Relaxed surfaces of CrBO3 (R-3c)

Miller indices refer to the conventional cell with roughly a = 4.6 Å, c = 14.2 Å. A slab's termination, or an adsorbate's site, needn't be the most stable one. Unless it was free, the lattice is the bulk crystal's, which may come from another functional.

A (10-14) slab with H2O added as an adsorbate (12 B, 12 Cr, 2 H and 37 O atoms, net moment 36 μB), relaxed in r2SCAN+U with the first 20 atoms held:
63
Lattice="4.5851 7.1252 0 -4.5851 7.1252 0 0 0 21.1892" pbc="T T F"
O 0.755 1.484 5.933
O -0.764 5.046 5.933
O 0.754 8.608 5.934
O -0.766 12.171 5.933
O -1.362 2.401 6.59
B 0.038 2.374 6.643
B -0.047 5.936 6.644
O -3.235 5.963 6.588
O 1.352 5.963 6.59
O -1.362 9.525 6.591
B 0.038 9.498 6.645
B -0.048 13.061 6.643
Cr -2.246 4.198 6.759
Cr 2.339 4.197 6.759
Cr -2.349 7.761 6.759
Cr 2.236 7.76 6.759
O 0.682 3.284 7.491
O -0.692 6.846 7.49
O 3.893 6.846 7.49
O 0.682 10.409 7.491
O -1.616 4.455 8.563
O -2.979 8.02 8.565
O 1.609 8.02 8.568
O -1.614 11.574 8.565
O -0.919 1.787 9.346
Cr -0.008 3.564 9.34
B -2.316 5.343 9.344
O 0.908 5.345 9.342
B 2.273 5.343 9.339
Cr 0 7.13 9.338
Cr 4.577 7.13 9.335
B -2.278 8.909 9.344
O -0.915 8.908 9.345
O 0.906 12.472 9.344
B 2.295 8.921 9.359
Cr 0.007 10.682 9.351
O 1.606 2.672 10.129
O -1.614 6.237 10.12
O 2.973 6.233 10.119
O 1.603 9.803 10.142
O -0.682 3.865 11.189
O -3.887 7.411 11.191
O 0.677 7.4 11.194
O -0.692 10.971 11.212
Cr -2.248 6.501 11.916
Cr 2.34 6.5 11.918
Cr -2.337 10.058 11.923
B 0.039 1.172 12.036
B -0.034 4.778 12.011
B 0.037 8.317 12.04
Cr 2.26 10.062 12.022
O 1.36 4.732 12.098
O -1.37 8.293 12.083
O 3.235 8.271 12.073
B -0.047 11.889 12.055
O 1.348 11.878 12.113
O 0.744 2.062 12.783
O -0.748 5.656 12.762
O 0.734 9.19 12.773
O -0.771 12.78 12.76
H -0.591 2.799 13.741
O -1.476 3.23 13.852
H -1.297 4.188 13.913

A (10-14) slab with NH3 added as an adsorbate (12 B, 12 Cr, 3 H, 1 N and 36 O atoms, net moment 36 μB), relaxed in r2SCAN+U with the first 20 atoms held:
64
Lattice="4.5851 7.1252 0 -4.5851 7.1252 0 0 0 21.1892" pbc="T T F"
O 0.755 1.484 5.933
O -0.764 5.046 5.933
O 0.754 8.608 5.934
O -0.766 12.171 5.933
O -1.362 2.401 6.59
B 0.038 2.374 6.643
B -0.047 5.936 6.644
O -3.235 5.963 6.588
O 1.352 5.963 6.59
O -1.362 9.525 6.591
B 0.038 9.498 6.645
B -0.048 13.061 6.643
Cr -2.246 4.198 6.759
Cr 2.339 4.197 6.759
Cr -2.349 7.761 6.759
Cr 2.236 7.76 6.759
O 0.682 3.284 7.491
O -0.692 6.846 7.49
O 3.893 6.846 7.49
O 0.682 10.409 7.491
O -1.614 4.45 8.564
O -2.975 8.019 8.567
O 1.606 8.02 8.563
O -1.615 11.578 8.562
Cr 0.002 0.006 9.336
O -0.914 1.784 9.342
Cr 0.009 3.558 9.349
B -2.312 5.341 9.339
O 0.908 5.348 9.342
B 2.271 5.343 9.341
Cr -0.008 7.131 9.335
O -0.919 8.911 9.349
B 2.307 8.91 9.341
Cr -0.009 10.688 9.346
O 0.908 12.47 9.346
B -2.29 8.923 9.357
O 1.606 2.682 10.135
O -1.611 6.231 10.119
O 2.975 6.237 10.115
O 1.607 9.799 10.126
O -0.687 3.847 11.212
O -3.897 7.411 11.19
O 0.692 7.406 11.186
O -0.683 10.984 11.21
Cr -2.244 6.498 11.915
Cr 2.341 6.504 11.907
Cr 2.248 10.056 11.919
B 0.041 1.188 12.042
B 0.047 8.297 12.043
Cr -2.321 10.068 12.031
B -0.037 11.901 12.033
B -0.048 4.767 12.054
O 1.346 4.76 12.114
O -1.345 8.269 12.093
O 3.222 8.295 12.075
O 1.36 11.857 12.109
O 0.736 2.049 12.798
O -0.775 5.649 12.771
O 0.773 9.173 12.78
O -0.743 12.805 12.754
H -0.699 9.917 14.013
N -1.63 10.333 13.965
H -1.568 11.316 14.205
H -2.267 9.848 14.585

A (10-14) slab (12 B, 12 Cr and 36 O atoms, net moment 36 μB), relaxed in r2SCAN+U with the first 20 atoms held:
60
Lattice="4.5851 7.1252 0 -4.5851 7.1252 0 0 0 21.1892" pbc="T T F"
O 0.755 1.484 5.933
O -0.764 5.046 5.933
O 0.754 8.608 5.934
O -0.766 12.171 5.933
O -1.362 2.401 6.59
B 0.038 2.374 6.643
B -0.047 5.936 6.644
O -3.235 5.963 6.588
O 1.352 5.963 6.59
O -1.362 9.525 6.591
B 0.038 9.498 6.645
B -0.048 13.061 6.643
Cr -2.246 4.198 6.759
Cr 2.339 4.197 6.759
Cr -2.349 7.761 6.759
Cr 2.236 7.76 6.759
O 0.682 3.284 7.491
O -0.692 6.846 7.49
O 3.893 6.846 7.49
O 0.682 10.409 7.491
O -1.616 4.455 8.565
O -2.977 8.016 8.565
O 1.607 8.017 8.565
O -1.616 11.58 8.565
O -0.915 1.784 9.342
Cr -0.004 3.565 9.344
B -2.315 5.346 9.344
O 0.905 5.346 9.343
B 2.27 5.346 9.344
Cr -0.005 7.128 9.343
Cr 4.58 7.128 9.342
B -2.279 8.908 9.344
O -0.915 8.909 9.343
B 2.306 8.909 9.343
Cr -0.005 10.691 9.344
O 0.906 12.472 9.344
O 1.609 2.677 10.122
O -1.616 6.237 10.123
O 2.969 6.237 10.123
O 1.607 9.801 10.123
O -0.69 3.845 11.2
O -3.902 7.411 11.194
O 0.684 7.409 11.196
O -0.692 10.974 11.198
Cr -2.246 6.494 11.928
Cr 2.339 6.495 11.929
Cr -2.348 10.055 11.927
Cr 2.238 10.056 11.928
B 0.039 1.193 12.043
B -0.047 4.757 12.046
B 0.039 8.319 12.043
B -0.046 11.883 12.045
O 1.352 4.73 12.098
O -1.36 8.293 12.093
O 3.225 8.293 12.095
O 1.353 11.855 12.096
O 0.758 2.08 12.756
O -0.764 5.648 12.755
O 0.757 9.207 12.756
O -0.762 12.774 12.754
